Relaxed point defects in InAlN2 (Pmc21)

Each is one defect in a periodic cell, named by the atoms that it adds and removes. Nearby atoms may have rearranged, and its site needn't be the most stable one. Unless it was free, the lattice is the bulk crystal's, which may come from another functional.

One interstitial P atom (Al16In16N32P, charge +1, atomic moments summing to 1.2 μB), loosely relaxed in r2SCAN:
65
Lattice="-6.5878 5.771 5.3722 -6.5878 5.771 -5.3722 -6.5878 -5.771 5.3722" pbc="T T T"
In -6.636 4.298 -2.856
In -9.849 4.767 -2.685
N -10.044 6.859 -2.208
N -8.291 3.533 -1.869
N -4.902 3.554 -1.877
Al -11.501 3.871 -0.056
In -9.874 6.812 -0.053
In -9.813 0.982 -0.048
In -6.563 1.01 -0.05
In -3.295 1.017 0.021
Al -8.211 3.804 -0.007
Al -4.941 3.81 -0.008
In -13.167 6.782 -0.003
Al -11.485 9.568 -0.033
In -13.139 1.045 0.054
N -13.166 10.435 0.421
N -13.154 4.674 0.492
N -9.845 4.706 0.481
N -6.58 4.635 0.58
N -11.43 2.163 0.722
N -8.201 2.103 0.78
N -4.946 2.113 0.782
N -11.523 7.885 0.804
Al -10.982 2.239 2.504
Al -8.09 1.962 2.647
Al -4.999 1.965 2.65
In -9.889 -1.015 2.68
In -6.573 -1.003 2.657
Al -15.082 1.998 2.651
In -13.158 4.694 2.664
In -9.776 4.872 2.653
Al -14.854 7.636 2.66
Al -11.489 7.652 2.667
In -6.554 4.749 2.777
N -13.167 6.819 3.143
N -9.653 1.1 3.169
N -6.551 1.08 3.197
N -16.482 6.816 3.169
N -9.844 6.89 3.224
N -13.966 0.727 3.401
P -12.368 0.719 3.377
N -8.22 -2.068 3.488
N -4.925 -2.077 3.466
N -14.828 3.643 3.482
N -4.913 3.644 3.479
N -11.421 3.743 3.46
N -8.226 3.652 3.457
In -9.882 1.028 5.346
Al -8.253 3.799 5.322
Al -8.22 -1.931 5.352
Al -14.807 3.816 5.362
Al -11.496 3.831 5.357
N -9.879 -1.085 5.845
In -13.204 0.982 5.775
N -13.156 4.673 5.837
N -16.457 4.673 5.869
N -9.852 4.684 5.872
N -8.228 -3.637 6.176
N -8.222 2.119 6.167
N -14.865 2.151 6.222
N -11.49 2.155 6.206
In -9.887 -1.027 8.02
Al -14.832 2.014 8.102
Al -11.488 1.993 8.085
N -13.162 1.123 8.56

One interstitial P atom (Al16In16N32P, charge +3), loosely relaxed in r2SCAN:
65
Lattice="-6.5878 5.771 5.3722 -6.5878 5.771 -5.3722 -6.5878 -5.771 5.3722" pbc="T T T"
In -6.499 4.772 -2.715
N -9.879 6.84 -2.174
N -8.181 3.668 -2.027
N -4.932 3.626 -1.878
In -9.88 0.786 -0.154
Al -11.713 3.892 -0.238
Al -8.046 3.892 -0.239
In -6.549 0.987 -0.012
Al -4.924 3.818 -0.018
In -9.88 6.791 0.019
Al -11.516 9.541 -0.009
In -3.292 1.102 0.082
N -9.879 4.509 0.221
N -13.207 4.698 0.484
N -6.552 4.698 0.483
N -13.105 10.471 0.521
N -4.994 2.13 0.825
N -11.308 2.291 0.822
N -8.451 2.29 0.821
N -11.529 7.84 0.81
P -9.879 3.185 1.256
Al -14.804 7.707 2.65
In -9.881 -1.039 2.73
In -6.669 -0.999 2.658
In -3.294 -1.017 2.651
Al -14.809 1.952 2.705
Al -4.95 1.95 2.706
In -13.195 4.749 2.685
In -6.563 4.746 2.684
Al -11.527 7.707 2.693
Al -11.532 1.969 2.822
Al -8.227 1.969 2.822
N -16.467 6.849 3.142
N -13.157 1.09 3.165
N -9.879 1.081 3.209
N -6.603 1.089 3.167
N -13.186 6.854 3.211
N -9.879 6.856 3.228
N -4.99 -2.105 3.346
In -9.88 4.754 3.265
N -8.239 -2.144 3.492
N -14.833 3.648 3.491
N -4.926 3.646 3.492
N -11.644 3.65 3.606
N -8.116 3.65 3.605
In -6.622 -4.784 5.358
Al -8.246 -1.953 5.353
In -13.163 1.026 5.357
In -9.881 1.004 5.406
In -6.594 1.027 5.359
Al -14.83 3.77 5.362
Al -11.6 3.8 5.456
Al -8.159 3.801 5.455
N -9.88 4.695 5.813
N -9.879 -1.111 5.855
N -16.467 4.61 5.919
N -13.242 4.699 5.894
N -8.177 -3.64 6.196
N -14.817 2.069 6.181
N -11.533 2.088 6.174
N -8.227 2.089 6.174
In -9.88 -1.074 8.01
Al -11.543 1.935 8.022
Al -14.82 1.936 8.064
N -13.162 1.082 8.582

One interstitial P atom (Al16In16N32P, charge +5), loosely relaxed in r2SCAN:
65
Lattice="-6.5878 5.771 5.3722 -6.5878 5.771 -5.3722 -6.5878 -5.771 5.3722" pbc="T T T"
In -6.639 4.702 -2.752
N -9.862 6.797 -2.162
N -8.288 3.649 -1.925
N -5.029 3.682 -1.883
In -9.905 0.811 -0.12
Al -8.195 3.829 -0.09
In -6.591 0.965 -0.008
Al -4.999 3.812 -0.01
Al -11.652 3.856 -0.002
In -9.924 6.73 0.047
Al -11.586 9.526 -0.011
In -3.339 1.114 0.145
In -13.201 6.747 0.074
N -13.236 4.659 0.538
N -6.636 4.668 0.495
N -13.254 10.414 0.451
N -9.929 4.519 0.681
N -5.043 2.127 0.85
N -11.56 7.841 0.823
N -8.368 2.087 0.866
N -11.49 2.132 1.061
Al -9.811 2.941 1.695
In -3.359 -1.062 2.635
In -9.963 -1.062 2.691
In -6.597 -1.097 2.666
Al -7.994 1.846 2.748
Al -4.934 1.922 2.722
Al -14.858 1.972 2.696
In -13.288 4.741 2.691
In -6.637 4.729 2.677
Al -14.873 7.703 2.655
Al -11.607 7.763 2.699
P -11.684 1.892 2.757
N -10.177 1.199 3.123
In -9.981 5.037 3.121
N -13.07 1.135 3.17
N -16.514 6.818 3.158
N -13.227 6.839 3.204
N -6.518 0.979 3.256
N -8.42 3.561 3.339
N -9.941 7.041 3.311
N -11.584 3.441 3.4
N -4.964 -2.167 3.537
N -8.278 -2.068 3.483
N -14.879 3.633 3.508
N -5.017 3.623 3.491
Al -8.309 3.757 5.325
In -6.67 -4.805 5.353
Al -8.276 -1.948 5.361
In -9.955 0.98 5.426
Al -11.61 3.743 5.388
Al -14.88 3.758 5.378
In -13.216 0.99 5.465
N -9.963 4.683 5.722
N -9.934 -1.117 5.845
N -13.223 4.639 5.847
N -16.531 4.603 5.907
N -8.295 2.084 6.135
N -8.206 -3.645 6.206
N -14.874 2.062 6.19
N -11.576 2.089 6.201
In -9.951 -1.088 8.025
Al -11.572 1.922 8.072
Al -14.854 1.997 8.074
N -13.228 1.071 8.579

One interstitial P atom (Al16In16N32P, charge -2, atomic moments summing to 0.7 μB), loosely relaxed in r2SCAN:
65
Lattice="-6.5878 5.771 5.3722 -6.5878 5.771 -5.3722 -6.5878 -5.771 5.3722" pbc="T T T"
In -6.573 4.755 -2.683
In -9.866 4.783 -2.634
N -9.863 6.917 -2.249
N -8.223 3.638 -1.89
N -4.933 3.637 -1.917
In -10.3 0.512 -0.408
Al -4.945 3.785 -0.05
In -9.881 7 -0.064
In -13.113 1.039 -0.028
In -6.621 1.014 -0.041
In -3.293 1.018 -0.036
Al -11.49 3.904 -0.032
Al -8.227 3.923 -0.038
Al -11.592 9.546 -0.012
N -13.225 4.775 0.413
N -9.86 4.963 0.409
N -6.533 4.727 0.471
N -13.203 10.452 0.526
N -4.946 2.091 0.753
N -11.591 7.891 0.809
P -9.784 2.338 0.888
N -7.927 2.322 0.944
N -11.99 2.474 1.026
Al -14.758 1.94 2.62
Al -4.957 1.938 2.623
In -13.111 4.69 2.583
In -9.865 4.739 2.602
In -9.876 -0.99 2.673
In -6.586 -1.012 2.702
Al -11.473 2.01 2.738
In -6.584 4.749 2.657
Al -14.803 7.715 2.655
Al -11.535 7.708 2.667
Al -8.228 1.996 2.774
N -16.448 6.753 2.892
N -13.15 1.073 3.212
N -6.57 1.089 3.193
N -13.177 6.824 3.157
N -9.882 6.863 3.157
N -8.233 -2.13 3.443
N -9.852 1.043 3.371
N -4.927 -2.129 3.472
N -14.76 3.633 3.455
N -4.954 3.621 3.466
N -8.223 3.718 3.54
N -11.488 3.72 3.556
Al -8.216 -1.977 5.309
Al -14.751 3.784 5.343
In -13.139 1.033 5.365
In -6.628 1.066 5.354
Al -11.507 3.866 5.396
Al -8.26 3.862 5.396
In -9.874 0.986 5.517
N -9.88 -1.17 5.81
N -16.443 4.406 5.886
N -13.171 4.7 5.888
N -9.883 4.715 5.931
N -8.245 -3.674 6.12
N -14.754 2.125 6.157
N -11.533 2.17 6.161
N -8.234 2.178 6.176
In -9.852 -1.194 7.929
Al -14.828 1.95 8.015
Al -11.543 1.954 8.009
N -13.195 1.093 8.499

One interstitial P atom (Al16In16N32P, atomic moments summing to 0.6 μB), loosely relaxed in r2SCAN:
65
Lattice="-6.5878 5.771 5.3722 -6.5878 5.771 -5.3722 -6.5878 -5.771 5.3722" pbc="T T T"
In -6.624 4.358 -2.798
In -9.833 4.778 -2.685
N -10.064 6.867 -2.222
N -8.29 3.515 -1.876
N -4.9 3.514 -1.884
N -7.458 6.447 -1.88
In -6.556 1.024 -0.065
Al -11.489 3.882 -0.07
In -9.836 6.815 -0.072
In -9.8 0.983 -0.049
In -3.288 1.025 0.015
Al -8.207 3.811 -0.013
Al -4.946 3.824 -0.022
Al -11.483 9.56 -0.021
In -13.12 1.042 0.08
N -13.16 10.427 0.447
N -13.149 4.674 0.487
N -9.839 4.715 0.472
N -6.585 4.61 0.615
N -11.41 2.181 0.672
N -8.193 2.105 0.771
N -4.94 2.119 0.774
N -11.509 7.865 0.79
Al -11.084 2.198 2.487
In -6.576 -0.995 2.646
Al -8.108 1.972 2.639
Al -5.009 1.975 2.642
In -9.775 4.851 2.646
Al -14.853 7.632 2.641
In -9.917 -1.004 2.694
Al -15.059 1.966 2.661
In -13.155 4.686 2.662
Al -11.482 7.636 2.653
In -6.552 4.759 2.795
N -9.668 1.115 3.141
N -13.168 6.809 3.127
N -6.564 1.089 3.186
N -16.477 6.808 3.166
N -9.832 6.875 3.217
P -12.374 0.738 3.45
N -8.224 -2.06 3.485
N -4.922 -2.054 3.455
N -14.826 3.633 3.482
N -4.912 3.648 3.487
N -8.217 3.655 3.467
N -11.414 3.75 3.451
In -9.93 1.031 5.315
Al -8.248 3.796 5.332
Al -8.215 -1.932 5.351
In -6.582 1.012 5.36
Al -14.801 3.813 5.365
Al -11.492 3.833 5.353
N -9.873 -1.086 5.843
In -13.189 0.961 5.757
N -13.154 4.688 5.827
N -16.454 4.671 5.872
N -9.844 4.693 5.871
N -8.237 2.104 6.149
N -8.217 -3.638 6.181
N -14.845 2.157 6.233
N -11.491 2.183 6.234
In -9.882 -1.037 8.015
Al -14.826 2.015 8.104
Al -11.483 2.005 8.095
N -13.157 1.13 8.578

One interstitial P atom (Al16In16N32P, charge +2, atomic moments summing to 0.6 μB), loosely relaxed in r2SCAN:
65
Lattice="-6.5878 5.771 5.3722 -6.5878 5.771 -5.3722 -6.5878 -5.771 5.3722" pbc="T T T"
In -6.706 4.326 -2.899
N -9.997 6.847 -2.217
N -8.306 3.553 -1.863
N -4.941 3.674 -1.907
In -9.806 0.971 -0.084
Al -11.511 3.865 -0.056
In -6.567 1.007 -0.033
In -3.304 1.017 0.032
In -13.147 1.052 0.02
Al -8.228 3.805 0.008
Al -4.951 3.836 -0.001
In -13.159 6.782 -0.005
In -9.895 6.809 -0.05
Al -11.482 9.568 -0.034
N -13.17 10.452 0.404
N -13.158 4.675 0.495
N -9.864 4.704 0.499
N -6.598 4.629 0.593
N -11.434 2.138 0.695
N -8.218 2.099 0.783
N -4.947 2.13 0.77
N -11.53 7.897 0.809
Al -10.921 2.222 2.438
In -9.84 -1.013 2.65
Al -15.05 1.997 2.636
Al -8.073 1.96 2.647
Al -4.971 1.959 2.644
In -6.573 -1.008 2.652
In -3.297 -1.019 2.674
In -13.154 4.7 2.663
In -9.807 4.878 2.67
Al -14.849 7.643 2.663
Al -11.515 7.691 2.668
In -6.554 4.711 2.795
N -16.476 6.811 3.146
N -9.638 1.089 3.178
N -6.53 1.077 3.191
N -13.166 6.836 3.16
N -9.885 6.911 3.238
N -13.809 0.797 3.386
N -8.218 -2.071 3.494
N -4.938 -2.092 3.465
P -12.265 0.699 3.548
N -14.819 3.636 3.474
N -4.902 3.634 3.481
N -11.449 3.659 3.452
N -8.249 3.65 3.451
Al -8.265 3.799 5.311
Al -8.221 -1.931 5.357
In -9.853 1.021 5.374
Al -14.808 3.811 5.35
Al -11.509 3.813 5.351
N -9.879 -1.087 5.846
N -13.158 4.665 5.831
In -13.24 0.968 5.913
N -16.454 4.675 5.855
N -9.868 4.679 5.857
N -8.224 -3.645 6.165
N -11.495 2.138 6.192
N -8.209 2.132 6.172
N -14.897 2.157 6.228
In -9.882 -1.041 8.017
Al -14.861 2.018 8.109
Al -11.486 1.984 8.082
N -13.178 1.107 8.523

One interstitial P atom (Al16In16N32P, charge +4, atomic moments summing to 0.6 μB), loosely relaxed in r2SCAN:
65
Lattice="-6.5878 5.771 5.3722 -6.5878 5.771 -5.3722 -6.5878 -5.771 5.3722" pbc="T T T"
In -6.649 4.698 -2.759
N -9.861 6.803 -2.166
N -8.291 3.64 -1.921
N -5.031 3.691 -1.888
In -9.905 0.813 -0.115
Al -8.191 3.83 -0.089
In -6.6 0.97 -0.007
Al -4.999 3.806 -0.016
Al -11.658 3.857 -0.001
In -9.923 6.725 0.043
Al -11.583 9.521 -0.015
In -3.335 1.11 0.14
In -13.199 6.748 0.079
N -13.254 10.408 0.438
N -13.241 4.661 0.542
N -6.629 4.664 0.501
N -9.929 4.505 0.668
N -5.039 2.126 0.848
N -11.557 7.841 0.826
N -8.375 2.094 0.875
N -11.488 2.137 1.065
Al -9.809 2.959 1.736
In -3.357 -1.063 2.632
In -9.956 -1.061 2.689
In -6.594 -1.09 2.665
Al -4.928 1.927 2.719
Al -14.858 1.973 2.694
In -6.644 4.726 2.681
In -13.275 4.75 2.697
Al -14.878 7.701 2.658
Al -11.6 7.769 2.701
Al -7.985 1.835 2.754
P -11.694 1.884 2.765
N -10.181 1.191 3.129
In -10.006 5.056 3.089
N -13.087 1.125 3.171
N -16.514 6.814 3.16
N -13.228 6.854 3.204
N -6.498 0.982 3.264
N -8.428 3.555 3.342
N -9.928 7.068 3.319
N -11.599 3.427 3.413
N -4.967 -2.176 3.541
N -8.269 -2.066 3.482
N -14.876 3.637 3.504
N -5.012 3.625 3.49
In -6.664 -4.803 5.349
Al -8.311 3.753 5.315
Al -8.275 -1.951 5.357
In -9.953 0.976 5.425
Al -11.613 3.74 5.384
Al -14.882 3.758 5.374
In -13.218 0.983 5.466
N -9.964 4.678 5.721
N -9.934 -1.124 5.843
N -13.225 4.638 5.843
N -16.531 4.601 5.901
N -8.297 2.086 6.139
N -8.204 -3.644 6.205
N -14.872 2.065 6.187
N -11.575 2.088 6.203
In -9.95 -1.084 8.021
Al -11.57 1.916 8.072
Al -14.849 2.004 8.071
N -13.228 1.073 8.574

One interstitial Fe atom (Al16FeIn16N32, charge +2, atomic moments summing to 3.8 μB), loosely relaxed in r2SCAN:
65
Lattice="-6.5878 5.771 5.3722 -6.5878 5.771 -5.3722 -6.5878 -5.771 5.3722" pbc="T T T"
In -6.565 4.782 -2.702
N -9.876 6.907 -2.179
N -4.981 3.64 -1.862
N -8.248 3.665 -1.866
Fe -9.871 2.646 -1.065
In -6.574 1.042 -0.011
In -3.289 1.063 -0.026
Al -4.931 3.827 0.014
In -9.876 6.805 -0.004
Al -11.541 9.553 0.005
Al -11.641 3.914 0.065
Al -8.109 3.916 0.067
In -9.88 0.785 0.498
N -13.227 4.739 0.534
N -9.875 4.656 0.463
N -6.523 4.738 0.535
N -13.165 10.469 0.497
N -4.937 2.132 0.803
N -11.524 2.167 0.78
N -8.231 2.166 0.775
N -11.536 7.863 0.797
In -3.287 -0.903 2.6
Al -14.715 7.731 2.581
In -6.596 -0.989 2.67
Al -14.822 1.988 2.675
Al -11.548 1.999 2.685
Al -8.205 1.999 2.682
Al -4.93 1.989 2.675
In -16.463 4.773 2.693
In -13.188 4.778 2.717
In -9.875 4.779 2.682
In -6.565 4.779 2.718
Al -11.523 7.724 2.669
In -9.874 -1.103 2.823
N -9.876 1.086 3.109
N -16.464 6.929 3.132
N -13.176 1.111 3.168
N -6.577 1.111 3.166
N -13.158 6.873 3.183
N -9.876 6.883 3.168
N -8.18 -2.131 3.512
N -4.912 -2.105 3.506
N -14.827 3.681 3.498
N -11.523 3.688 3.467
N -8.229 3.688 3.468
N -4.925 3.682 3.499
In -13.165 1.044 5.341
In -9.877 1.044 5.35
In -6.585 1.045 5.339
Al -11.523 3.853 5.339
Al -8.229 3.853 5.339
In -6.592 -4.727 5.361
Al -8.232 -1.944 5.387
Al -14.799 3.783 5.377
N -9.876 4.715 5.834
N -9.875 -1.061 5.865
N -13.175 4.697 5.87
N -16.464 4.529 5.98
N -11.527 2.149 6.118
N -8.225 2.148 6.117
N -8.229 -3.64 6.176
N -14.803 2.093 6.169
Al -14.817 1.954 8.041
Al -11.622 1.962 7.955
N -13.181 1.103 8.555

One interstitial Fe atom (Al16FeIn16N32, charge +4, atomic moments summing to 3.7 μB), loosely relaxed in r2SCAN:
65
Lattice="-6.5878 5.771 5.3722 -6.5878 5.771 -5.3722 -6.5878 -5.771 5.3722" pbc="T T T"
In -6.603 4.718 -2.733
N -9.877 6.81 -2.184
N -8.245 3.631 -1.923
N -4.949 3.696 -1.914
In -9.877 0.823 -0.183
Al -11.647 3.807 -0.096
Al -8.105 3.807 -0.097
In -6.53 0.971 -0.037
Al -4.937 3.825 -0.042
In -13.15 6.756 0.035
In -9.876 6.804 -0.011
Al -11.522 9.545 -0.032
In -3.289 1.099 0.093
N -13.184 4.666 0.497
N -6.569 4.666 0.497
N -13.166 10.427 0.461
N -9.876 4.452 0.625
N -11.47 2.112 0.838
N -8.283 2.112 0.837
N -4.979 2.136 0.812
N -11.513 7.849 0.801
Fe -9.876 2.871 1.616
In -6.562 -1.055 2.64
In -3.288 -1.047 2.622
Al -14.817 7.705 2.639
In -9.876 -1.032 2.652
Al -14.833 1.942 2.691
Al -4.92 1.942 2.691
In -13.197 4.749 2.666
In -6.555 4.748 2.666
Al -11.538 7.767 2.68
Al -11.717 1.867 2.791
Al -8.036 1.867 2.791
N -9.876 1.217 3.039
In -9.877 4.982 3.071
N -16.464 6.824 3.102
N -13.259 1.017 3.223
N -6.495 1.016 3.223
N -13.17 6.861 3.179
N -9.877 7.003 3.261
N -4.919 -2.141 3.45
N -11.505 3.625 3.42
N -8.248 3.625 3.419
N -8.216 -2.076 3.458
N -14.819 3.641 3.47
N -4.935 3.641 3.47
In -6.635 -4.799 5.336
Al -8.228 -1.946 5.33
Al -14.819 3.774 5.34
Al -11.534 3.789 5.348
Al -8.218 3.788 5.347
In -13.189 0.986 5.407
In -9.877 1.019 5.381
N -9.876 -1.089 5.8
N -13.175 4.656 5.834
N -9.876 4.693 5.774
N -16.464 4.62 5.867
N -11.529 2.101 6.132
N -8.222 2.1 6.131
N -8.187 -3.634 6.184
N -14.827 2.077 6.173
In -9.878 -1.077 7.984
Al -11.523 1.934 8.012
Al -14.803 1.995 8.052
N -13.17 1.09 8.551

One interstitial Fe atom (Al16FeIn16N32, atomic moments summing to 1.9 μB), loosely relaxed in r2SCAN:
65
Lattice="-6.5878 5.771 5.3722 -6.5878 5.771 -5.3722 -6.5878 -5.771 5.3722" pbc="T T T"
In -9.888 4.742 -2.677
In -6.577 4.742 -2.678
N -9.877 6.847 -2.179
N -8.232 3.649 -1.869
N -4.94 3.641 -1.863
In -9.996 1.157 -0.144
In -6.467 1.162 -0.146
In -3.273 1.007 0.001
Al -11.548 3.833 0.013
Al -8.233 3.834 0.012
Al -4.916 3.835 0.012
In -13.168 6.804 0.032
In -9.89 6.77 -0.001
Al -11.524 9.586 -0.001
N -13.185 4.69 0.518
N -9.892 4.675 0.508
N -6.572 4.675 0.507
N -13.173 10.447 0.513
N -11.572 2.14 0.819
N -4.89 2.141 0.819
N -8.233 2.17 0.85
N -11.51 7.892 0.793
Fe -8.227 0.008 1.029
Al -14.82 7.748 2.649
Al -14.82 1.922 2.678
Al -11.534 1.953 2.698
Al -8.232 1.968 2.728
Al -4.929 1.955 2.698
In -16.464 4.749 2.7
In -13.177 4.749 2.701
In -9.885 4.74 2.692
In -6.581 4.74 2.691
Al -11.493 7.739 2.651
In -9.864 -1.032 2.777
In -6.599 -1.032 2.781
N -16.483 6.883 3.1
N -13.156 6.884 3.099
N -13.175 1.076 3.194
N -9.902 1.114 3.232
N -6.561 1.116 3.233
N -9.884 6.845 3.189
N -4.936 -2.131 3.51
N -14.821 3.622 3.454
N -11.536 3.66 3.493
N -8.233 3.677 3.503
N -4.93 3.661 3.492
N -8.233 -2.195 3.557
Al -14.822 3.709 5.309
In -6.602 -4.764 5.373
Al -8.232 -1.98 5.406
In -13.165 1 5.371
In -9.884 1.033 5.404
Al -11.53 3.814 5.373
Al -8.233 3.825 5.369
N -9.867 -1.08 5.888
N -16.471 4.634 5.884
N -13.172 4.632 5.886
N -9.881 4.675 5.886
N -8.232 -3.682 6.192
N -14.822 2.062 6.175
N -11.544 2.12 6.166
N -8.233 2.133 6.162
Al -11.559 1.967 8.024
Al -14.82 1.93 8.059
N -13.169 1.075 8.561

One interstitial Fe atom (Al16FeIn16N32, charge +1, atomic moments summing to 2.9 μB), loosely relaxed in r2SCAN:
65
Lattice="-6.5878 5.771 5.3722 -6.5878 5.771 -5.3722 -6.5878 -5.771 5.3722" pbc="T T T"
In -9.873 4.743 -2.681
In -6.591 4.743 -2.681
N -9.878 6.845 -2.172
N -8.232 3.636 -1.866
N -4.964 3.628 -1.86
In -10.041 1.16 -0.169
In -6.423 1.161 -0.17
In -3.262 1.014 0.005
Al -11.537 3.833 0.016
Al -8.231 3.807 0.012
Al -4.927 3.834 0.016
In -13.167 6.818 0.027
In -9.877 6.757 0.003
Al -11.522 9.594 0.002
N -13.177 4.699 0.493
N -9.878 4.655 0.52
N -6.586 4.656 0.521
N -13.17 10.451 0.509
N -11.577 2.143 0.827
N -8.232 2.064 0.804
N -4.886 2.144 0.826
N -11.496 7.898 0.787
Fe -8.234 -0.019 1.088
Al -14.82 7.744 2.643
Al -11.495 7.733 2.644
Al -14.821 1.924 2.686
Al -11.538 1.952 2.704
Al -8.233 1.979 2.731
Al -4.928 1.951 2.703
In -13.174 4.739 2.671
In -9.887 4.748 2.703
In -6.577 4.748 2.704
In -9.896 -1.045 2.835
In -6.568 -1.046 2.833
N -16.479 6.869 3.095
N -13.16 6.869 3.095
N -13.175 1.074 3.2
N -9.89 1.106 3.213
N -6.577 1.105 3.212
N -9.883 6.852 3.19
N -4.912 -2.143 3.513
N -14.82 3.636 3.45
N -11.542 3.663 3.5
N -8.233 3.677 3.494
N -4.924 3.661 3.499
N -8.232 -2.184 3.55
Al -14.82 3.715 5.295
In -6.614 -4.757 5.377
Al -8.232 -1.971 5.404
In -13.175 0.987 5.376
In -9.887 1.048 5.4
Al -11.531 3.825 5.375
Al -8.232 3.827 5.365
N -9.874 -1.072 5.865
N -16.456 4.705 5.894
N -13.185 4.707 5.896
N -9.882 4.681 5.881
N -8.232 -3.666 6.199
N -14.82 2.082 6.175
N -11.557 2.128 6.16
N -8.232 2.135 6.158
In -9.88 -1.032 8.043
Al -11.557 1.961 8.017
Al -14.82 1.934 8.057
N -13.169 1.082 8.562

One interstitial Fe atom (Al16FeIn16N32, charge +3, atomic moments summing to 4.6 μB), loosely relaxed in r2SCAN:
65
Lattice="-6.5878 5.771 5.3722 -6.5878 5.771 -5.3722 -6.5878 -5.771 5.3722" pbc="T T T"
In -6.556 4.772 -2.694
N -9.878 6.909 -2.159
N -4.983 3.625 -1.853
N -8.28 3.65 -1.846
Fe -9.878 2.82 -1.108
In -6.567 1.015 0.007
In -3.29 1.065 -0.042
Al -4.927 3.812 0.025
In -9.878 6.787 0.013
Al -11.545 9.531 0.014
Al -11.666 3.905 0.131
Al -8.091 3.905 0.13
In -9.879 0.761 0.378
N -9.879 4.615 0.463
N -13.174 10.441 0.513
N -13.243 4.727 0.554
N -6.515 4.727 0.554
N -11.499 2.131 0.76
N -8.26 2.132 0.759
N -4.939 2.114 0.812
N -11.544 7.839 0.803
In -3.291 -0.842 2.542
Al -14.707 7.691 2.606
In -6.615 -1 2.679
Al -14.818 1.982 2.684
Al -11.532 1.968 2.682
Al -8.226 1.967 2.682
Al -4.939 1.981 2.684
In -16.466 4.742 2.702
In -13.19 4.761 2.742
In -9.878 4.754 2.713
In -6.57 4.761 2.742
Al -11.525 7.708 2.675
In -9.878 -1.111 2.806
N -9.879 1.062 3.12
N -13.172 1.095 3.168
N -6.585 1.096 3.167
N -13.155 6.855 3.206
N -9.879 6.859 3.161
N -16.467 6.939 3.271
N -8.186 -2.147 3.52
N -4.889 -2.121 3.526
N -14.828 3.67 3.511
N -11.527 3.656 3.473
N -8.23 3.655 3.474
N -4.93 3.67 3.51
In -13.16 1.031 5.346
In -9.879 1.02 5.337
In -6.597 1.031 5.345
Al -11.526 3.821 5.348
Al -8.231 3.821 5.348
In -6.605 -4.756 5.379
Al -8.243 -1.959 5.398
Al -14.8 3.76 5.387
N -9.879 4.702 5.817
N -9.879 -1.072 5.888
N -13.171 4.671 5.885
N -16.467 4.514 5.974
N -8.231 -3.656 6.185
N -14.801 2.069 6.176
N -11.515 2.121 6.15
N -8.243 2.121 6.15
Al -14.82 1.937 8.048
Al -11.638 1.921 7.978
N -13.19 1.084 8.578

One interstitial Co atom (Al16CoIn16N32, charge +3), loosely relaxed in r2SCAN:
65
Lattice="-6.5878 5.771 5.3722 -6.5878 5.771 -5.3722 -6.5878 -5.771 5.3722" pbc="T T T"
In -6.57 4.765 -2.693
N -9.879 6.888 -2.192
N -4.987 3.625 -1.86
N -8.337 3.639 -1.801
Co -9.877 2.884 -0.711
In -6.581 1.021 -0.006
In -3.291 1.052 -0.033
Al -4.92 3.815 0.021
In -9.88 6.785 -0.029
Al -11.553 9.5 0.015
Al -11.721 3.935 0.074
Al -8.037 3.939 0.076
In -9.882 0.655 0.211
N -9.878 4.577 0.44
N -13.17 10.439 0.512
N -13.271 4.744 0.556
N -6.485 4.745 0.556
N -11.417 2.159 0.686
N -8.343 2.161 0.682
N -4.951 2.115 0.8
N -11.552 7.804 0.791
In -3.29 -0.918 2.578
Al -11.501 1.973 2.644
Al -8.257 1.974 2.642
In -6.601 -1.005 2.679
Al -14.819 1.974 2.674
Al -4.938 1.974 2.674
In -16.466 4.753 2.704
In -13.197 4.777 2.744
In -9.879 4.753 2.711
In -6.56 4.776 2.744
Al -14.791 7.715 2.677
Al -11.54 7.698 2.669
In -9.878 -1.099 2.803
N -13.152 1.101 3.139
N -9.879 1.063 3.12
N -6.606 1.102 3.138
N -13.181 6.869 3.203
N -9.879 6.859 3.152
N -16.466 6.976 3.349
N -8.182 -2.147 3.511
N -14.829 3.664 3.508
N -11.531 3.651 3.462
N -8.226 3.651 3.461
N -4.928 3.665 3.509
N -4.833 -2.132 3.57
In -9.878 1.04 5.342
In -6.64 1.05 5.341
In -13.118 1.051 5.343
Al -11.518 3.823 5.348
Al -8.24 3.822 5.348
In -6.59 -4.75 5.366
Al -8.249 -1.957 5.392
Al -14.792 3.73 5.387
N -9.879 4.706 5.818
N -9.878 -1.064 5.887
N -13.176 4.668 5.884
N -16.467 4.453 5.989
N -8.219 -3.656 6.173
N -14.795 2.034 6.163
N -11.499 2.14 6.189
N -8.258 2.14 6.189
Al -14.805 1.926 8.041
Al -11.554 1.944 8.049
N -13.164 1.098 8.575
